Relaxed crystal structures

BaUS3 (Pnma), relaxed in r2SCAN:
{"group": "Pnma", "cell": {"a": 7.558, "b": 10.413, "c": 7.237}, "sites": [["Ba", "4c", 0.0634, 0.25, 0.4825], ["U", "4a", 0, 0, 0], ["S", "4c", 0.475, 0.25, 0.5894], ["S", "8d", 0.2019, 0.5467, 0.7018]]}

BaTcO3 (P63/mmc), no spin, relaxed in r2SCAN:
{"group": "P6_3/mmc", "cell": {"a": 5.734, "c": 13.983}, "sites": [["Ba", "2b", 0, 0, 0.25], ["Ba", "4f", "1/3", "2/3", 0.0926], ["Tc", "2a", 0, 0, 0], ["Tc", "4f", "1/3", "2/3", 0.6594], ["O", "6h", 0.5092, 0.0184, 0.25], ["O", "12k", 0.1646, 0.3292, 0.5807]]}

BaTcO3 (Pm-3m), relaxed in r2SCAN:
{"group": "Pm-3m", "cell": {"a": 4.033}, "sites": [["Ba", "1a", 0, 0, 0], ["Tc", "1b", 0.5, 0.5, 0.5], ["O", "3c", 0, 0.5, 0.5]]}

BaCoO3 (P63/mmc), relaxed in r2SCAN:
{"group": "P6_3/mmc", "cell": {"a": 5.658, "c": 4.702}, "sites": [["Ba", "2c", "1/3", "2/3", 0.25], ["Co", "2a", 0, 0, 0], ["O", "6h", 0.8521, 0.7042, 0.25]]}
